Relaxed structures: Cmcm CaTi2O4(001) on Pm-3m RuAl(100)

3 cells of CaTi2O4(001) on 5 of RuAl(100), with [310] along [012]; the film is strained by +2.3% and −2.9% in the plane and +0.7% along its normal. The learned potential PET-MAD placed the film on the substrate, for up to three pairs of terminations. DFT then relaxed up to 6 Å on each side of the interface, with the rest of the substrate held and the rest of the film rigid, and the same atoms of each slab alone.

The interface (20 Al, 9 Ca, 36 O, 20 Ru and 18 Ti atoms), relaxed in r2SCAN+rVV10:
103
Lattice="2.9786 5.9573 0 -5.9573 2.9786 0 0 0 40.32" pbc="T T F"
Al -1.488 1.491 7.454
Al -4.467 4.469 7.454
Al -1.488 4.469 7.454
Al 1.49 4.469 7.454
Al -1.488 7.448 7.454
Ru -2.978 2.977 8.72
Ru 0.001 2.977 8.72
Ru -2.978 5.956 8.72
Ru 0.001 5.956 8.72
Ru -2.978 8.934 8.72
Al -1.488 1.489 10.277
Al -4.467 4.468 10.277
Al -1.488 4.468 10.277
Al 1.491 4.468 10.277
Al -1.488 7.446 10.277
Ru 0 0 11.726
Ru -2.978 2.978 11.726
Ru 0 2.978 11.726
Ru -2.978 5.957 11.726
Ru 0 5.957 11.726
Al -1.496 1.479 13.22
Al -4.462 4.474 13.214
Al -1.484 4.469 13.22
Al 1.491 4.471 13.225
Al -1.493 7.446 13.22
Ru -5.945 2.999 14.712
Ru -2.978 2.983 14.689
Ru 0 2.964 14.717
Ru -2.971 5.955 14.709
Ru -0.018 5.955 14.718
Al 1.496 4.491 16.093
Al -1.521 1.548 16.158
Al -4.444 4.409 16.2
Al -1.499 4.454 16.218
Al -1.46 7.45 16.214
Ru -2.964 5.985 17.567
Ru 2.85 5.981 17.634
Ru -2.951 2.931 17.658
Ru 0.096 3.012 17.677
Ru 0.06 5.858 17.725
O 1.611 5.816 19.338
Ti -1.656 4.693 19.479
O -3.357 5.795 19.515
Ti -0.625 1.737 19.566
O -2.317 2.818 19.571
Ti -2.541 7.668 19.759
O 0.043 3.586 20.566
O -5.031 3.689 20.64
O -1.014 6.521 20.609
Ti 0.69 5.536 21.044
Ti -3.352 2.497 21.112
Ti -4.228 5.434 21.127
O -1.576 1.371 21.524
O -2.564 4.444 21.544
O -3.553 7.42 21.516
Ca -1.011 3.272 22.831
Ca -0.032 0.302 22.921
Ca -1.974 6.248 22.926
O -3.856 2.328 23.01
O 1.123 2.336 23.017
O 0.15 5.303 22.983
O -1.493 1.463 24.397
O -2.486 4.441 24.397
O -3.479 7.42 24.397
Ti -3.277 2.518 24.833
Ti -4.27 5.497 24.833
Ti 0.695 5.497 24.833
O -4.878 3.627 25.469
O 0.086 3.627 25.469
O -0.907 6.606 25.469
Ti -0.518 1.761 26.111
Ti -1.511 4.74 26.111
Ti -2.504 7.718 26.111
O -2.307 2.816 26.545
O -3.3 5.795 26.545
O 1.665 5.795 26.545
O 0.022 1.948 27.996
Ca -3.793 3.98 27.995
Ca 1.172 3.98 27.995
O -0.971 4.927 27.996
Ca 0.179 6.958 27.995
O -1.964 7.905 27.996
O -2.302 2.825 29.432
O -3.295 5.804 29.432
O 1.669 5.804 29.432
Ti -0.527 1.761 29.845
Ti -1.52 4.739 29.845
Ti -2.513 7.718 29.845
O -4.88 3.622 30.488
O 0.085 3.622 30.488
O -0.908 6.601 30.488
Ti -3.283 2.499 31.163
Ti -4.276 5.478 31.163
Ti 0.688 5.478 31.163
O -1.484 1.445 31.612
O -2.476 4.424 31.612
O -3.469 7.402 31.612
Ca 0.101 0.318 32.87
O -3.904 2.293 32.902
O 1.061 2.293 32.902
Ca -0.892 3.297 32.87
O 0.068 5.272 32.902
Ca -1.884 6.275 32.87

The strained slab of Cmcm CaTi2O4(001) alone (9 Ca, 36 O and 18 Ti atoms), relaxed in r2SCAN+rVV10:
63
Lattice="2.9786 5.9573 0 -5.9573 2.9786 0 0 0 26.88" pbc="T T F"
O -2.235 2.901 6.691
O -3.228 5.879 6.691
O 1.737 5.879 6.691
Ti -0.667 1.769 7.25
Ti -1.659 4.747 7.25
Ti -2.652 7.726 7.25
O -4.962 3.647 7.836
O 0.003 3.647 7.836
O -0.99 6.625 7.836
Ti -3.334 2.534 8.319
Ti -4.327 5.513 8.319
Ti 0.638 5.513 8.319
O -1.537 1.479 8.869
O -2.53 4.457 8.869
O -3.523 7.436 8.869
Ca 0 0.337 10.261
O -3.839 2.366 10.253
O 1.125 2.366 10.253
Ca -0.992 3.316 10.262
O 0.132 5.345 10.253
Ca -1.986 6.294 10.262
O -1.501 1.496 11.68
O -2.494 4.475 11.68
O -3.487 7.453 11.68
Ti -3.284 2.552 12.116
Ti -4.277 5.53 12.116
Ti 0.687 5.53 12.116
O -4.886 3.661 12.752
O 0.078 3.661 12.752
O -0.914 6.639 12.752
Ti -0.525 1.794 13.394
Ti -1.518 4.773 13.394
Ti -2.511 7.752 13.394
O -2.314 2.85 13.828
O -3.307 5.828 13.828
O 1.657 5.828 13.828
O 0.015 1.981 15.279
Ca -3.8 4.013 15.278
Ca 1.164 4.013 15.278
O -0.978 4.96 15.279
Ca 0.171 6.992 15.278
O -1.971 7.939 15.279
O -2.31 2.858 16.715
O -3.303 5.837 16.715
O 1.662 5.837 16.715
Ti -0.534 1.794 17.128
Ti -1.527 4.773 17.128
Ti -2.52 7.751 17.128
O -4.887 3.655 17.771
O 0.077 3.655 17.771
O -0.916 6.634 17.771
Ti -3.291 2.533 18.446
Ti -4.284 5.511 18.446
Ti 0.681 5.511 18.446
O -1.491 1.478 18.895
O -2.484 4.457 18.895
O -3.477 7.436 18.895
Ca 0.094 0.351 20.152
O -3.911 2.326 20.184
O 1.053 2.326 20.184
Ca -0.899 3.33 20.152
O 0.06 5.305 20.184
Ca -1.892 6.309 20.152

The interface (20 Al, 9 Ca, 36 O, 20 Ru and 18 Ti atoms), relaxed in r2SCAN+rVV10:
103
Lattice="2.9786 5.9573 0 -5.9573 2.9786 0 0 0 40.32" pbc="T T F"
Al -1.488 1.491 7.215
Al -4.467 4.469 7.215
Al -1.488 4.469 7.215
Al 1.49 4.469 7.215
Al -1.488 7.448 7.215
Ru -2.978 2.977 8.481
Ru 0.001 2.977 8.481
Ru -2.978 5.956 8.481
Ru 0.001 5.956 8.481
Ru -2.978 8.934 8.481
Al -1.488 1.489 10.038
Al -4.467 4.468 10.038
Al -1.488 4.468 10.038
Al 1.491 4.468 10.038
Al -1.488 7.446 10.038
Ru 0 0 11.487
Ru -2.978 2.978 11.487
Ru 0 2.978 11.487
Ru -2.978 5.957 11.487
Ru 0 5.957 11.487
Al -1.49 1.48 12.972
Al -1.503 4.448 12.969
Al -4.453 4.473 12.958
Al 1.488 4.485 12.959
Al -1.499 7.433 12.965
Ru -5.906 3.008 14.43
Ru -2.982 2.935 14.463
Ru 0.016 2.996 14.501
Ru -3 5.935 14.451
Ru -0.063 5.942 14.472
Al 1.63 4.535 15.741
Al -1.489 1.483 15.832
Al -4.408 4.231 16.044
Al -1.67 4.535 15.97
Al -1.528 7.429 16.103
Ru 0.146 3.166 17.123
Ru 0.115 5.799 17.299
Ru 2.693 5.962 17.423
Ru -2.688 2.831 17.517
Ru -3.296 5.937 17.504
Ca -1.768 7.749 19.48
Ca -0.012 1.821 19.589
O -2.267 2.698 19.641
Ca -1.158 4.69 19.557
O 2.038 5.736 19.635
O -3.122 5.816 19.651
O -4.437 3.641 21.009
O 0.503 3.645 20.964
O -0.446 6.535 20.983
Ti 1.351 5.517 21.297
Ti -2.635 2.546 21.427
Ti -3.634 5.577 21.386
O -1.058 1.42 22.1
O -2.078 4.411 22.116
O -3.049 7.396 22.145
Ti -5.386 3.303 22.682
Ti -0.412 3.317 22.697
Ti -1.398 6.265 22.693
O -3.628 2.221 23.129
O -4.628 5.226 23.122
O 0.356 5.207 23.114
O 0.019 0.141 24.555
Ca -2.12 1.076 24.555
O -0.974 3.119 24.555
Ca -3.113 4.055 24.555
Ca 1.852 4.055 24.555
O -1.967 6.098 24.555
O -3.603 2.233 26.006
O -4.595 5.211 26.006
O 0.369 5.211 26.006
Ti -5.39 3.291 26.44
Ti -0.426 3.291 26.44
Ti -1.419 6.269 26.44
O -1.041 1.445 27.081
O -2.034 4.423 27.081
O -3.026 7.402 27.081
Ti -2.647 2.576 27.719
Ti -3.64 5.555 27.719
Ti 1.325 5.555 27.719
O -4.434 3.64 28.152
O 0.53 3.64 28.152
O -0.462 6.619 28.152
Ca 0.016 1.809 29.567
O -2.1 2.758 29.585
Ca -0.977 4.788 29.567
O -3.092 5.736 29.585
O 1.872 5.736 29.585
Ca -1.97 7.766 29.567
O -4.392 3.648 30.954
O 0.573 3.649 30.954
O -0.42 6.627 30.954
Ti -2.606 2.59 31.508
Ti -3.599 5.569 31.508
Ti 1.366 5.569 31.508
O -0.965 1.482 32.025
O -1.958 4.461 32.025
O -2.951 7.439 32.025
Ti -5.247 3.364 32.567
Ti -0.282 3.364 32.567
Ti -1.275 6.343 32.567
O -3.686 2.228 33.136
O -4.679 5.206 33.136
O 0.285 5.206 33.136

The strained slab of Cmcm CaTi2O4(001) alone (9 Ca, 36 O and 18 Ti atoms), relaxed in r2SCAN+rVV10:
63
Lattice="2.9786 5.9573 0 -5.9573 2.9786 0 0 0 26.88" pbc="T T F"
Ca -0.031 1.749 6.678
O -1.998 2.748 6.714
Ca -1.024 4.727 6.678
O -2.991 5.727 6.714
O 1.974 5.727 6.714
Ca -2.017 7.706 6.678
O -4.432 3.592 7.987
O 0.532 3.592 7.987
O -0.461 6.571 7.987
Ti -2.618 2.542 8.437
Ti -3.611 5.521 8.437
Ti 1.353 5.521 8.437
O -1.052 1.409 9.15
O -2.045 4.388 9.15
O -3.038 7.367 9.15
Ti -5.389 3.273 9.745
Ti -0.425 3.273 9.745
Ti -1.418 6.252 9.745
O -3.626 2.206 10.157
O -4.619 5.185 10.157
O 0.346 5.184 10.157
O 0.014 0.113 11.603
O -0.979 3.091 11.603
Ca -3.118 4.027 11.602
Ca 1.847 4.027 11.602
O -1.972 6.07 11.603
Ca 0.854 7.006 11.602
O -3.608 2.205 13.054
O -4.6 5.184 13.054
O 0.364 5.184 13.054
Ti -5.395 3.263 13.488
Ti -0.431 3.263 13.488
Ti -1.424 6.242 13.488
O -1.046 1.417 14.128
O -2.038 4.396 14.128
O -3.031 7.374 14.128
Ti -2.652 2.549 14.767
Ti -3.645 5.527 14.767
Ti 1.32 5.527 14.767
O -4.439 3.613 15.2
O 0.525 3.613 15.2
O -0.467 6.591 15.2
Ca 0.011 1.782 16.615
O -2.105 2.73 16.632
Ca -0.982 4.76 16.615
O -3.097 5.709 16.632
O 1.867 5.709 16.632
Ca -1.975 7.739 16.615
O -4.397 3.621 18.002
O 0.568 3.621 18.002
O -0.425 6.6 18.002
Ti -2.611 2.562 18.556
Ti -3.604 5.541 18.556
Ti 1.361 5.541 18.556
O -0.97 1.454 19.072
O -1.963 4.433 19.072
O -2.956 7.412 19.072
Ti -5.252 3.336 19.615
Ti -0.287 3.336 19.615
Ti -1.28 6.315 19.615
O -3.691 2.2 20.183
O -4.684 5.179 20.183
O 0.28 5.179 20.183

The interface (20 Al, 9 Ca, 36 O, 20 Ru and 18 Ti atoms), relaxed in r2SCAN+rVV10:
103
Lattice="2.9786 5.9573 0 -5.9573 2.9786 0 0 0 40.32" pbc="T T F"
Ru -5.955 2.981 7.424
Ru -2.976 2.981 7.424
Ru 0.003 2.981 7.424
Ru -2.976 5.959 7.424
Ru 0.003 5.959 7.424
Al -1.487 1.491 8.818
Al -4.466 4.469 8.818
Al -1.487 4.469 8.818
Al 1.492 4.469 8.818
Al -1.487 7.448 8.818
Ru -5.955 2.98 10.289
Ru -2.977 2.98 10.289
Ru 0.002 2.98 10.289
Ru -2.977 5.958 10.289
Ru 0.002 5.958 10.289
Al -1.489 1.49 11.782
Al -4.468 4.468 11.782
Al -1.489 4.468 11.782
Al 1.49 4.468 11.782
Al -1.489 7.447 11.782
Ru -2.983 2.978 13.23
Ru 0.009 2.981 13.249
Ru -2.986 5.951 13.247
Ru 0.005 5.962 13.233
Ru -0.003 0.001 13.256
Al -1.449 1.492 14.738
Al -1.477 4.461 14.717
Al -1.532 7.458 14.731
Al -4.499 4.47 14.764
Al 1.504 4.461 14.759
Ru -2.981 2.982 16.163
Ru 0.018 5.951 16.162
Ru -3 5.97 16.271
Ru -0.024 0.036 16.448
Ru 0.003 2.939 16.355
Al -1.467 4.526 17.468
Al -1.446 7.426 17.485
Al -1.657 1.502 17.595
Al 1.437 4.439 17.645
Al -4.327 4.415 17.681
O -2.139 1.402 19.394
O -3.624 4.305 19.4
O 1.654 4.34 19.449
Ti -2.582 6.073 19.741
Ti -0.469 0.262 19.94
Ti -1.573 3.323 19.898
O -0.032 2.157 20.698
O -1.003 5.119 20.695
O -1.981 8.016 20.655
Ti -0.311 6.981 21.04
Ti 0.683 3.996 21.141
Ti -4.31 3.984 21.18
O -3.541 5.897 21.544
O 1.455 5.919 21.544
O -2.566 2.941 21.552
Ca -1.035 1.793 22.973
O 0.133 3.831 23.037
Ca -1.983 4.792 22.969
O -0.832 6.812 23.011
Ca -2.978 7.728 22.965
O -4.875 3.816 23.065
O -2.495 2.958 24.437
O -3.488 5.937 24.437
O 1.477 5.937 24.437
Ti -4.279 4.014 24.873
Ti 0.686 4.014 24.873
Ti -0.307 6.992 24.873
O 0.077 2.144 25.509
O -0.916 5.123 25.509
O -1.909 8.101 25.509
Ti -0.527 0.278 26.151
Ti -1.52 3.257 26.151
Ti -2.512 6.235 26.151
O -2.315 1.333 26.585
O -3.308 4.312 26.585
O 1.656 4.312 26.585
O 0.013 0.465 28.035
Ca -3.802 2.497 28.035
Ca 1.163 2.497 28.035
O -0.98 3.443 28.035
Ca 0.17 5.475 28.035
O -1.972 6.422 28.035
O -2.311 1.342 29.472
O -3.304 4.32 29.472
O 1.661 4.32 29.472
Ti -0.536 0.278 29.884
Ti -1.529 3.256 29.884
Ti -2.522 6.235 29.884
O 0.076 2.139 30.527
O -0.917 5.117 30.527
O -1.91 8.096 30.527
Ti -4.285 3.995 31.203
Ti 0.68 3.995 31.203
Ti -0.313 6.973 31.203
O -2.485 2.941 31.652
O -3.478 5.919 31.652
O 1.486 5.919 31.652
Ca -0.9 1.813 32.909
O -4.905 3.788 32.941
O 0.059 3.788 32.941
Ca -1.893 4.792 32.909
O -0.934 6.767 32.941
Ca -2.886 7.771 32.909
